Relaxed structures from a DFT study of interstitial H in amorphous In-Ga oxide (In:Ga = 3:1)

They can include metastable forms and reference structures, such as a clean host or a free molecule. Learned potentials proposed many of the starting structures, and made any amorphous part.

A periodic cell (Ga18HIn54O108, charge -1), relaxed in r2SCAN:
181
Lattice="13.2113 0 0 0 13.2113 0 0 0 13.2113" pbc="T T T"
In 6.258 7.653 0.219
O 12.457 11.533 0.246
O 1.901 12.128 0.207
O 11.675 1.142 0.41
O 1.062 1.44 0.594
O 3.038 3.5 0.612
O 9.567 3.611 0.644
O 12.134 8.76 0.569
In 8.537 9.983 0.647
In 7.798 0.482 0.738
In 5.444 11.162 0.817
O 7.654 6.066 0.913
In 2.975 0.458 1.104
H 4.708 1.19 1.096
O 1.597 6.975 1.101
O 12.237 5.468 1.153
In 3.306 8.253 1.341
In 0.843 10.666 1.308
In 10.904 12.395 1.344
O 5.884 3.988 1.369
O 7.357 11.707 1.56
O 5.019 6.992 1.831
Ga 12.913 1.705 1.867
O 7.6 8.458 1.864
O 4.89 9.559 1.897
O 10.207 7.108 1.971
O 9.323 0.201 2.223
O 6.807 1.54 2.191
Ga 0.353 6.219 2.206
In 10.715 4.59 2.294
O 9.839 10.579 2.26
O 4.395 12.373 2.258
Ga 2.651 3.412 2.376
Ga 5.096 5.285 2.417
Ga 8.463 6.729 2.466
In 11.228 8.98 2.571
O 2.286 9.868 2.621
O 12.207 0.176 2.834
O 11.641 2.77 2.785
O 3.621 1.897 2.99
O 1.056 2.608 3.046
In 7.313 3.369 3.001
O 3.396 4.94 3.03
O 8.83 4.864 3.128
O 12.81 10.377 3.051
O 12.829 7.647 3.175
O 1.726 12.747 3.215
Ga 8.512 11.851 3.296
In 6.197 8.921 3.379
In 5.404 0.636 3.47
O 0.799 5.282 3.742
In 3.306 11.346 3.823
O 6.165 4.91 3.894
In 10.584 1.126 3.977
In 1.086 8.925 4.121
O 8.191 7.285 4.232
O 2.89 7.83 4.245
In 13.173 12.057 4.204
O 8.842 2.359 4.296
In 2.273 1.206 4.381
O 11.292 5.035 4.414
O 7.094 12.715 4.371
O 7.862 10.102 4.458
O 9.883 12.328 4.476
In 13.001 3.591 4.587
O 10.725 8.679 4.636
O 4.937 10.352 4.715
O 5.999 2.199 4.843
In 2.563 5.828 4.793
O 5.657 7.652 4.894
In 11.896 6.954 5.01
Ga 8.967 8.71 5.105
O 3.871 13.169 5.084
O 1.437 10.792 5.248
In 9.74 3.936 5.447
In 6.888 6.126 5.476
O 11.429 2.485 5.564
O 3.085 3.895 5.586
In 7.682 1.2 5.743
O 0.48 7.703 5.749
O 12.166 12.926 5.74
O 1.085 2.016 5.802
Ga 4.838 3.276 5.78
In 4.171 8.625 5.837
In 6.644 11.154 5.922
O 8.724 5.528 6.49
In 10.285 12.043 6.463
O 0.523 4.497 6.564
O 5.845 4.575 6.592
O 3.225 6.666 6.728
O 9.357 0.601 6.848
O 8.931 8.392 6.948
In 12.715 1.234 7.049
O 8.489 2.903 6.999
O 11.335 6.362 6.965
O 6.309 13.077 6.973
Ga 1.971 3.303 7.111
In 4.245 0.178 7.242
O 4.157 2.227 7.211
O 5.691 9.762 7.3
In 1.405 10.942 7.336
O 3.001 9.286 7.413
O 8.329 11.22 7.43
In 1.544 7.825 7.492
Ga 12.653 5.353 7.749
O 6.378 6.839 7.667
Ga 9.697 6.844 7.705
O 11.258 10.903 7.811
O 3.251 11.736 7.8
In 4.591 5.688 7.979
In 7.635 4.474 8.106
O 0.479 12.694 8.2
Ga 9.574 1.84 8.282
O 0.35 9.412 8.344
O 1.005 2.18 8.397
Ga 6.527 8.481 8.385
O 11.397 1.798 8.55
O 2.948 4.261 8.529
In 9.595 9.836 8.566
Ga 4.179 10.316 8.691
O 0.55 6.499 8.756
In 7.264 12.603 8.811
O 11.83 4.514 9.102
O 5.877 4.318 9.2
O 8.868 5.951 9.173
O 10.499 7.939 9.219
In 4.386 2.726 9.328
O 3.39 0.793 9.399
Ga 1.561 0.449 9.501
O 8.815 0.645 9.535
O 5.361 11.663 9.478
O 8.807 3.234 9.558
O 7.856 9.026 9.59
In 12.464 11.374 9.604
O 6.035 1.321 9.682
O 5.247 8.851 9.731
In 12.547 8.068 9.765
In 12.745 2.806 9.974
O 4.089 6.354 9.994
In 2.055 5.518 10.104
O 3.043 9.778 10.158
In 10.19 4.61 10.332
O 10.402 10.665 10.335
O 1.222 12.126 10.646
In 8.744 7.485 10.801
Ga 3.716 8.095 10.817
O 7.662 11.9 10.788
In 7.642 2.003 10.906
In 6.354 10.302 10.88
O 11.747 12.905 10.914
In 4.847 0.078 10.997
O 0.798 1.446 10.955
O 1.008 4.091 11.048
O 1.921 7.396 10.969
O 12.908 9.706 11.03
In 5.655 5.216 11.076
In 9.676 12.564 11.056
O 4.276 3.609 11.347
O 11.208 3.138 11.419
O 6.847 6.83 11.535
O 12.305 6.944 11.565
In 2.515 10.932 11.754
O 7.146 3.848 11.961
O 9.574 5.766 11.975
O 4.625 11.488 12.143
O 3.472 1.121 12.238
In 2.07 2.725 12.165
In 11.245 10.057 12.239
O 9.092 1.153 12.348
In 0.099 13.195 12.336
O 6.362 1.04 12.424
O 9.612 8.566 12.464
In 0.688 7.87 12.581
O 4.312 8.002 12.57
O 6.736 9.699 12.807
Ga 10.485 2.305 12.852
O 9.752 11.51 12.944
Ga 8.306 4.766 13.051
In 5.047 2.652 13.209
In 10.983 6.924 13.202
O 1.926 9.448 13.153

A periodic cell (Ga18HIn54O108, charge -1), relaxed in HSE06:
181
Lattice="13.2113 0 0 0 13.2113 0 0 0 13.2113" pbc="T T T"
In 6.257 7.66 0.211
O 1.929 12.111 0.245
O 12.467 11.54 0.259
O 11.673 1.139 0.411
O 1.058 1.414 0.598
O 3.007 3.493 0.614
O 9.593 3.625 0.614
O 12.131 8.778 0.559
In 8.54 9.983 0.65
In 7.777 0.503 0.751
In 5.447 11.156 0.833
O 7.661 6.076 0.893
In 2.991 0.455 1.094
H 4.722 1.18 1.093
O 1.601 6.984 1.113
O 12.229 5.499 1.163
O 5.881 3.972 1.349
In 3.313 8.264 1.317
In 0.847 10.664 1.319
In 10.903 12.393 1.335
O 7.355 11.724 1.546
O 4.983 6.96 1.766
Ga 12.912 1.683 1.872
O 10.197 7.156 1.941
O 7.582 8.465 1.86
O 4.898 9.552 1.905
O 9.324 0.199 2.21
O 6.82 1.544 2.229
Ga 0.354 6.229 2.218
In 10.73 4.579 2.275
O 9.832 10.588 2.266
O 4.398 12.371 2.276
Ga 2.644 3.394 2.383
Ga 5.098 5.275 2.392
Ga 8.469 6.734 2.449
In 11.235 8.987 2.564
O 2.286 9.856 2.631
O 12.193 0.168 2.845
O 11.639 2.766 2.765
O 3.592 1.861 2.977
In 7.327 3.388 2.979
O 1.045 2.599 3.051
O 3.425 4.894 3.057
O 8.853 4.868 3.075
O 12.814 10.375 3.051
O 12.831 7.65 3.184
Ga 8.522 11.87 3.297
O 1.707 12.726 3.267
In 6.21 8.947 3.39
In 5.398 0.64 3.48
O 0.82 5.266 3.734
O 6.208 4.937 3.846
In 3.3 11.344 3.829
In 10.564 1.149 3.934
In 1.09 8.915 4.132
O 8.187 7.284 4.217
In 13.156 12.039 4.219
O 8.836 2.38 4.295
O 2.878 7.816 4.288
In 2.261 1.191 4.386
O 11.297 5.029 4.41
O 7.096 12.716 4.378
O 7.86 10.102 4.47
O 9.878 12.37 4.49
In 13.002 3.59 4.588
O 10.717 8.661 4.615
O 4.928 10.357 4.725
In 2.58 5.808 4.791
O 5.983 2.189 4.865
O 5.661 7.667 4.882
In 11.884 6.953 5.01
Ga 8.966 8.7 5.096
O 3.861 13.176 5.094
O 1.421 10.767 5.267
O 11.429 2.466 5.53
In 9.754 3.931 5.451
In 6.881 6.131 5.457
O 3.085 3.88 5.615
In 7.68 1.204 5.735
O 0.459 7.695 5.745
O 1.083 2.012 5.802
Ga 4.833 3.254 5.821
In 4.177 8.625 5.837
O 12.196 12.882 5.788
In 6.65 11.154 5.932
O 8.713 5.523 6.469
In 10.28 12.066 6.47
O 0.501 4.481 6.578
O 5.836 4.59 6.568
O 3.22 6.645 6.729
O 9.311 0.588 6.874
O 8.952 8.391 6.936
In 12.725 1.225 7.047
O 8.509 2.909 6.989
O 11.325 6.34 6.958
O 6.304 13.064 6.982
Ga 1.953 3.309 7.124
In 4.246 0.163 7.244
O 4.185 2.205 7.244
O 5.694 9.772 7.303
In 1.404 10.928 7.348
O 3.017 9.266 7.419
O 8.324 11.218 7.438
In 1.547 7.814 7.463
Ga 9.699 6.847 7.701
O 6.356 6.854 7.652
Ga 12.652 5.362 7.762
O 11.232 10.918 7.821
O 3.245 11.731 7.802
In 4.593 5.687 7.975
In 7.644 4.471 8.084
O 0.484 12.669 8.244
Ga 9.568 1.834 8.289
O 0.361 9.383 8.308
O 0.996 2.168 8.394
Ga 6.515 8.485 8.387
O 11.397 1.804 8.522
O 2.955 4.251 8.538
In 9.586 9.835 8.566
Ga 4.176 10.319 8.701
O 0.56 6.508 8.756
In 7.263 12.6 8.814
O 11.838 4.522 9.12
O 5.887 4.319 9.169
O 8.873 5.946 9.159
O 10.505 7.944 9.208
In 4.391 2.723 9.342
O 3.387 0.796 9.419
Ga 1.565 0.439 9.531
O 8.805 3.227 9.541
O 5.356 11.666 9.495
O 8.805 0.645 9.551
O 7.856 9.009 9.581
In 12.419 11.405 9.6
O 6.031 1.324 9.709
In 12.548 8.09 9.747
O 5.251 8.867 9.738
In 12.743 2.807 9.963
O 4.103 6.352 9.991
In 2.07 5.518 10.102
O 3.052 9.785 10.179
In 10.179 4.596 10.319
O 10.364 10.678 10.333
O 1.238 12.146 10.704
In 8.745 7.486 10.794
Ga 3.723 8.095 10.818
O 7.651 11.896 10.781
In 7.643 2.007 10.912
In 6.35 10.308 10.886
O 11.726 12.895 10.933
In 4.849 0.089 11.009
O 0.769 1.448 10.96
O 1.037 4.078 11.031
In 5.695 5.208 11.045
O 1.946 7.372 10.997
O 12.868 9.753 10.968
In 9.654 12.556 11.07
O 4.327 3.62 11.347
O 11.196 3.119 11.395
O 6.851 6.83 11.535
O 12.32 6.999 11.568
In 2.529 10.935 11.775
O 7.208 3.875 11.917
O 9.603 5.783 11.95
O 3.467 1.145 12.236
In 2.033 2.709 12.184
In 11.246 10.061 12.224
O 4.629 11.516 12.17
In 0.093 13.181 12.336
O 6.363 1.072 12.436
O 9.081 1.145 12.363
O 9.613 8.575 12.447
In 0.707 7.849 12.592
O 4.325 8.066 12.566
Ga 10.486 2.295 12.839
O 6.745 9.708 12.806
O 9.766 11.491 12.948
Ga 8.336 4.789 13.032
In 5.015 2.656 13.202
In 10.986 6.955 13.192
O 1.902 9.45 13.15

A periodic cell (Ga18HIn54O108, charge -1), relaxed in r2SCAN:
181
Lattice="13.2113 0 0 0 13.2113 0 0 0 13.2113" pbc="T T T"
In 11.025 6.962 0.011
H 5.534 0.783 0.127
In 6.296 7.667 0.199
O 12.381 11.513 0.204
O 1.777 12.06 0.166
O 11.594 1.122 0.417
O 0.972 1.439 0.571
O 2.656 3.84 0.611
O 12.222 8.778 0.593
O 9.634 3.64 0.662
In 8.552 9.995 0.682
In 5.49 11.295 0.698
In 7.907 0.385 0.875
O 7.63 6.007 0.926
O 12.278 5.503 1.149
In 2.79 0.395 1.177
O 1.688 6.949 1.171
In 0.727 10.516 1.218
In 3.343 8.351 1.324
In 10.913 12.352 1.404
O 5.615 4.029 1.621
O 7.401 11.612 1.742
Ga 12.861 1.719 1.859
O 5.049 7.119 1.901
O 7.607 8.428 1.853
O 4.847 9.764 1.91
O 10.212 7.081 1.974
O 6.765 1.576 2.1
O 4.417 12.52 2.123
Ga 0.394 6.208 2.225
O 9.379 0.191 2.316
In 10.747 4.619 2.299
O 9.9 10.529 2.257
Ga 2.637 3.498 2.397
Ga 8.459 6.697 2.482
In 11.258 8.948 2.593
O 2.25 9.886 2.563
O 3.59 1.87 2.71
Ga 5.098 5.467 2.669
O 12.229 0.179 2.834
O 11.649 2.787 2.808
O 1.071 2.6 3.049
In 7.25 3.391 2.998
O 12.812 10.383 3.037
O 8.842 4.829 3.13
O 3.397 4.981 3.166
O 12.872 7.64 3.198
O 1.791 12.775 3.195
In 6.182 8.998 3.309
In 5.421 0.686 3.435
Ga 8.499 11.773 3.366
O 0.8 5.218 3.721
In 3.381 11.347 3.652
In 10.589 1.084 4.04
O 6.281 5.029 3.983
In 1.135 8.921 4.126
O 2.948 7.847 4.203
In 0.016 12.061 4.176
In 2.328 1.288 4.33
O 8.825 2.333 4.258
O 8.295 7.271 4.251
O 11.294 5.052 4.428
O 7.083 12.744 4.397
O 7.885 10.107 4.458
O 9.897 12.251 4.486
In 12.972 3.564 4.58
O 10.792 8.692 4.67
O 4.933 10.421 4.694
O 5.992 2.269 4.78
In 2.455 5.858 4.87
O 5.753 7.761 4.885
O 3.914 0.052 5.027
In 11.946 6.949 5.045
Ga 9.019 8.723 5.099
O 1.415 10.775 5.234
In 9.695 3.94 5.382
O 11.4 2.491 5.572
O 3.088 3.766 5.581
In 6.947 6.232 5.555
In 7.664 1.216 5.733
O 0.652 7.506 5.703
O 12.154 12.943 5.679
O 1.068 1.989 5.775
In 4.191 8.652 5.791
Ga 4.868 3.265 5.853
In 6.654 11.168 5.921
O 0.511 4.512 6.542
O 8.772 5.529 6.514
In 10.302 12.038 6.465
O 5.869 4.594 6.62
O 3.291 6.657 6.681
O 9.395 0.619 6.784
O 8.43 2.894 6.942
O 8.965 8.399 6.943
In 12.708 1.216 7.026
O 11.401 6.449 7.014
O 6.325 13.09 7.006
Ga 1.91 3.311 7.091
In 4.244 0.142 7.21
O 4.399 2.171 7.307
O 5.699 9.782 7.273
In 1.377 10.894 7.324
O 3.014 9.278 7.369
O 8.35 11.238 7.412
In 1.616 7.751 7.529
Ga 9.724 6.848 7.709
O 6.405 6.861 7.67
Ga 12.684 5.371 7.785
O 11.281 10.905 7.816
O 3.213 11.736 7.785
In 4.605 5.675 7.976
In 7.633 4.483 8.091
Ga 9.581 1.84 8.22
O 0.348 9.308 8.239
O 0.454 12.675 8.16
O 1 2.161 8.381
O 2.946 4.256 8.424
Ga 6.537 8.514 8.377
O 11.395 1.722 8.542
In 9.603 9.854 8.55
Ga 4.15 10.298 8.681
O 0.6 6.459 8.811
In 7.245 12.54 8.827
O 11.767 4.459 9.025
O 8.871 5.985 9.178
O 10.52 7.972 9.25
O 5.901 4.311 9.282
In 4.348 2.724 9.376
O 8.869 3.262 9.435
Ga 1.528 0.433 9.462
O 8.749 0.676 9.497
O 3.357 0.766 9.469
O 5.32 11.675 9.459
O 7.864 9.091 9.552
In 12.402 11.445 9.6
In 12.603 8.078 9.748
O 5.237 8.883 9.706
O 4.144 6.397 9.906
In 12.69 2.779 9.976
O 5.933 1.391 10.1
O 2.947 9.662 10.079
In 2.182 5.277 10.219
In 10.187 4.648 10.318
O 10.35 10.701 10.346
O 1.173 12.108 10.599
In 7.72 2.131 10.819
In 8.881 7.596 10.768
Ga 3.709 8.05 10.805
O 7.634 11.879 10.777
O 0.774 1.394 10.937
O 12.885 9.779 10.946
In 6.31 10.286 10.887
O 11.673 12.959 10.915
In 5.832 5.449 11.043
In 4.655 0.006 11.075
O 3.579 3.66 11.1
O 0.79 4.065 11.097
O 2.012 7.186 11.065
In 9.607 12.582 11.077
O 11.073 3.059 11.357
O 7.005 7.087 11.493
O 12.31 6.997 11.561
In 2.383 10.823 11.684
O 7.368 3.917 11.853
O 9.655 5.83 11.977
O 4.461 11.326 12.045
In 1.992 2.654 12.171
In 11.25 10.074 12.219
In 0.042 13.171 12.326
O 8.918 1.196 12.37
O 9.674 8.624 12.51
O 3.572 1.143 12.568
In 0.76 7.659 12.621
O 4.359 8.067 12.564
O 6.742 9.787 12.84
O 6.119 0.118 12.93
Ga 10.422 2.286 12.85
Ga 8.423 4.803 13.039
O 9.678 11.596 12.985
In 4.532 4.352 13.09
O 1.886 9.351 13.099

A periodic cell (Ga18HIn54O108, charge -1), relaxed in HSE06:
181
Lattice="13.2113 0 0 0 13.2113 0 0 0 13.2113" pbc="T T T"
In 11.025 6.988 0.006
H 5.514 0.774 0.123
In 6.303 7.659 0.183
O 12.383 11.52 0.194
O 1.79 12.03 0.209
O 11.599 1.123 0.415
O 0.978 1.418 0.569
O 9.659 3.653 0.633
O 2.677 3.818 0.612
O 12.213 8.801 0.593
In 8.555 9.995 0.68
In 5.519 11.305 0.693
In 7.89 0.426 0.905
O 7.642 6.031 0.897
In 2.795 0.389 1.166
O 12.251 5.53 1.174
O 1.676 6.948 1.172
In 0.699 10.483 1.203
In 3.338 8.354 1.293
In 10.914 12.349 1.39
O 5.608 4.057 1.628
O 7.416 11.631 1.728
O 7.574 8.446 1.84
Ga 12.867 1.702 1.855
O 5.033 7.141 1.896
O 10.193 7.141 1.947
O 4.803 9.824 1.954
O 6.769 1.602 2.144
O 4.446 12.55 2.102
Ga 0.384 6.218 2.239
O 9.393 0.198 2.295
In 10.744 4.595 2.292
O 9.891 10.541 2.261
Ga 2.645 3.484 2.399
Ga 8.461 6.706 2.465
O 2.214 9.826 2.55
In 11.255 8.958 2.593
O 3.574 1.851 2.712
Ga 5.081 5.485 2.674
O 12.235 0.169 2.836
O 11.659 2.781 2.794
In 7.238 3.423 3.016
O 12.799 10.392 3.017
O 1.075 2.587 3.051
O 8.839 4.844 3.071
O 3.391 4.972 3.18
O 12.867 7.647 3.211
O 1.829 12.71 3.232
In 6.169 8.988 3.305
Ga 8.507 11.776 3.363
In 5.413 0.708 3.463
In 3.447 11.264 3.499
O 0.799 5.217 3.729
In 10.589 1.103 3.999
O 6.281 5.061 3.975
O 8.262 7.283 4.229
In 1.119 8.908 4.153
In 0.02 12.038 4.179
In 2.319 1.245 4.324
O 8.836 2.357 4.264
O 2.927 7.851 4.26
O 11.283 5.036 4.422
O 7.085 12.751 4.397
O 7.883 10.113 4.454
O 9.886 12.298 4.492
In 12.981 3.556 4.578
O 10.776 8.664 4.653
O 4.918 10.428 4.695
O 6.009 2.285 4.805
In 2.454 5.854 4.883
O 5.739 7.777 4.887
O 3.943 0.114 5.04
In 11.93 6.934 5.041
Ga 9.008 8.715 5.087
O 1.313 10.718 5.276
In 9.719 3.923 5.412
O 11.41 2.471 5.544
O 3.1 3.78 5.62
In 6.933 6.245 5.555
In 7.681 1.216 5.725
O 0.625 7.477 5.711
O 12.183 12.921 5.698
O 1.079 1.984 5.765
In 4.187 8.665 5.805
Ga 4.869 3.254 5.89
In 6.657 11.17 5.913
O 8.753 5.52 6.496
In 10.315 12.056 6.459
O 0.491 4.491 6.559
O 5.869 4.603 6.627
O 3.276 6.65 6.699
O 9.361 0.597 6.819
O 8.458 2.892 6.944
O 8.976 8.392 6.927
In 12.728 1.209 7.022
O 11.377 6.411 6.999
O 6.333 13.075 7.008
Ga 1.905 3.316 7.099
In 4.259 0.135 7.19
O 4.427 2.156 7.338
O 5.701 9.8 7.269
In 1.375 10.892 7.338
O 3.021 9.272 7.388
O 8.351 11.223 7.402
In 1.606 7.754 7.514
O 6.383 6.886 7.648
Ga 9.713 6.84 7.697
Ga 12.681 5.378 7.796
O 11.26 10.918 7.818
O 3.211 11.745 7.782
In 4.606 5.681 7.978
In 7.635 4.469 8.081
Ga 9.583 1.825 8.236
O 0.358 9.302 8.236
O 0.456 12.657 8.2
O 1.001 2.148 8.373
O 2.951 4.254 8.435
Ga 6.527 8.527 8.372
O 11.403 1.735 8.517
In 9.6 9.849 8.542
Ga 4.146 10.311 8.69
O 0.585 6.485 8.807
In 7.268 12.512 8.809
O 11.778 4.47 9.049
O 8.875 5.97 9.162
O 10.514 7.968 9.238
O 5.91 4.32 9.276
In 4.354 2.722 9.386
O 8.861 3.25 9.432
Ga 1.532 0.425 9.486
O 8.737 0.669 9.514
O 3.354 0.769 9.492
O 7.869 9.075 9.537
O 5.326 11.682 9.462
In 12.374 11.461 9.598
In 12.587 8.093 9.734
O 5.245 8.902 9.709
O 4.17 6.4 9.905
In 12.697 2.784 9.972
O 2.966 9.67 10.11
O 5.923 1.422 10.152
In 2.209 5.257 10.229
In 10.177 4.63 10.307
O 10.328 10.708 10.332
O 1.185 12.118 10.648
In 7.725 2.128 10.829
In 8.88 7.591 10.754
Ga 3.721 8.045 10.807
O 7.637 11.863 10.756
O 0.76 1.397 10.941
O 12.844 9.801 10.905
In 6.307 10.296 10.889
O 11.659 12.947 10.925
In 5.845 5.437 11.042
In 4.658 0.016 11.072
O 3.574 3.648 11.098
O 0.81 4.052 11.09
O 2.051 7.146 11.088
In 9.595 12.569 11.085
O 11.066 3.045 11.336
O 7.014 7.076 11.486
O 12.323 7.041 11.57
In 2.405 10.835 11.706
O 7.406 3.924 11.84
O 9.68 5.84 11.954
O 4.475 11.35 12.056
In 2.002 2.643 12.167
In 11.244 10.079 12.204
In 0.044 13.161 12.32
O 8.911 1.191 12.387
O 9.672 8.63 12.49
O 3.567 1.127 12.569
In 0.781 7.632 12.612
O 4.373 8.092 12.57
Ga 10.427 2.279 12.837
O 6.741 9.795 12.84
O 6.129 0.129 12.95
Ga 8.446 4.822 13.024
O 9.697 11.566 12.977
In 4.536 4.368 13.092
O 1.872 9.341 13.079

A periodic cell (Ga18In54O108), relaxed in r2SCAN:
180
Lattice="13.2113 0 0 0 13.2113 0 0 0 13.2113" pbc="T T T"
O 1.776 12.095 0.126
In 4.958 2.833 0.202
In 6.284 7.634 0.208
O 12.381 11.503 0.207
O 11.611 1.109 0.389
O 1.004 1.469 0.588
O 9.566 3.611 0.638
O 2.955 3.7 0.633
O 12.174 8.731 0.574
In 5.484 11.311 0.65
In 8.531 9.967 0.665
In 7.807 0.33 0.788
O 7.67 6.047 0.923
O 12.268 5.466 1.139
O 1.643 6.954 1.139
In 2.752 0.35 1.248
In 0.756 10.558 1.227
In 3.33 8.324 1.282
O 5.819 4.163 1.444
In 10.867 12.356 1.362
Ga 12.85 1.706 1.842
O 4.852 9.739 1.822
O 7.39 11.54 1.762
O 6.57 1.652 1.893
O 5.043 7.13 1.918
O 7.609 8.425 1.869
O 10.22 7.054 1.973
O 4.389 12.48 2.149
O 9.306 0.218 2.232
Ga 0.373 6.206 2.216
O 9.908 10.526 2.226
In 10.724 4.607 2.274
Ga 2.594 3.501 2.39
Ga 8.465 6.707 2.488
Ga 5.07 5.436 2.556
In 11.25 8.938 2.579
O 2.26 9.867 2.571
O 3.609 1.873 2.724
O 12.197 0.167 2.81
O 11.631 2.775 2.773
In 7.259 3.38 2.981
O 12.823 10.361 3.031
O 1.059 2.595 3.063
O 8.839 4.812 3.142
O 3.418 4.937 3.162
O 12.856 7.627 3.196
O 1.762 12.785 3.175
In 6.144 8.997 3.274
Ga 8.485 11.751 3.334
In 5.424 0.642 3.409
O 0.823 5.218 3.718
In 3.349 11.331 3.687
O 6.221 4.987 3.924
In 10.558 1.101 3.973
In 1.122 8.913 4.119
O 8.784 2.327 4.239
In 13.195 12.054 4.158
In 2.314 1.284 4.331
O 8.301 7.231 4.262
O 2.924 7.816 4.254
O 11.301 5.041 4.407
O 7.885 10.096 4.445
O 9.876 12.289 4.441
O 7.074 12.751 4.357
In 12.968 3.57 4.585
O 10.762 8.695 4.656
O 4.934 10.401 4.685
O 5.98 2.221 4.77
In 2.487 5.825 4.885
O 5.771 7.765 4.886
O 3.887 0.016 5
In 11.907 6.956 5.032
Ga 8.991 8.702 5.105
O 1.452 10.811 5.202
In 9.692 3.945 5.367
O 11.386 2.47 5.532
In 6.916 6.179 5.51
O 3.094 3.779 5.623
In 7.679 1.191 5.725
O 0.57 7.593 5.73
O 12.161 12.9 5.695
O 1.081 1.971 5.801
In 4.202 8.626 5.802
Ga 4.863 3.226 5.85
In 6.667 11.123 5.905
In 10.286 12 6.424
O 8.743 5.512 6.5
O 0.546 4.486 6.558
O 5.86 4.555 6.605
O 9.387 0.584 6.793
O 3.252 6.656 6.753
O 8.938 8.385 6.947
In 12.711 1.185 7.031
O 8.461 2.876 6.97
O 11.364 6.364 6.983
O 6.335 13.066 6.965
In 4.271 0.108 7.118
Ga 1.939 3.268 7.131
O 4.318 2.132 7.311
O 3.002 9.353 7.32
O 5.685 9.758 7.292
In 1.398 10.962 7.291
O 8.341 11.192 7.371
In 1.581 7.857 7.51
O 6.373 6.81 7.659
Ga 9.722 6.855 7.71
Ga 12.689 5.36 7.755
O 11.229 10.906 7.823
O 3.208 11.811 7.886
In 4.6 5.629 7.992
In 7.65 4.479 8.094
Ga 9.594 1.824 8.218
O 0.472 12.696 8.163
O 0.342 9.422 8.3
O 1.028 2.123 8.416
Ga 6.518 8.459 8.37
O 11.411 1.802 8.518
O 2.968 4.191 8.534
In 9.573 9.841 8.6
Ga 4.166 10.31 8.689
O 0.588 6.509 8.756
In 7.274 12.546 8.782
O 11.916 4.49 9.118
O 5.912 4.246 9.245
O 8.899 5.948 9.169
O 10.52 7.944 9.222
In 4.404 2.656 9.416
Ga 1.569 0.424 9.5
O 8.783 0.667 9.491
O 8.867 3.276 9.512
O 5.373 11.643 9.471
O 7.857 8.949 9.57
In 12.452 11.373 9.585
O 3.375 0.806 9.716
O 5.241 8.822 9.722
In 12.565 8.08 9.764
O 6.013 1.298 10.039
In 12.758 2.744 10.002
O 4.097 6.304 9.979
O 2.962 9.649 10.038
In 2.055 5.459 10.098
In 10.267 4.636 10.312
O 10.483 10.642 10.351
O 7.844 11.652 10.552
O 1.142 12.093 10.583
In 7.739 2.089 10.825
In 8.749 7.453 10.796
Ga 3.722 8.044 10.799
In 6.343 10.272 10.861
O 11.716 12.978 10.851
O 0.865 1.416 11.015
O 1.943 7.309 11.008
O 12.96 9.693 11.044
In 9.672 12.55 11.037
O 1.009 4.044 11.065
In 5.617 5.177 11.097
In 4.796 13.161 11.169
O 11.174 3.083 11.398
O 4.217 3.596 11.411
O 12.28 6.912 11.547
O 6.877 6.726 11.56
In 2.34 10.79 11.64
O 9.562 5.724 11.966
O 4.389 11.255 12.019
O 7.053 3.71 12.095
In 2.092 2.719 12.228
In 11.246 10.017 12.238
O 8.955 1.179 12.333
In 0.028 13.178 12.322
O 9.62 8.539 12.467
In 0.696 7.728 12.604
O 4.337 7.905 12.553
O 3.75 1.225 12.74
Ga 10.423 2.282 12.841
O 6.75 9.683 12.782
O 6.25 13.024 12.774
O 9.681 11.542 12.939
Ga 8.29 4.745 13.046
O 1.895 9.368 13.116
In 10.973 6.903 13.197
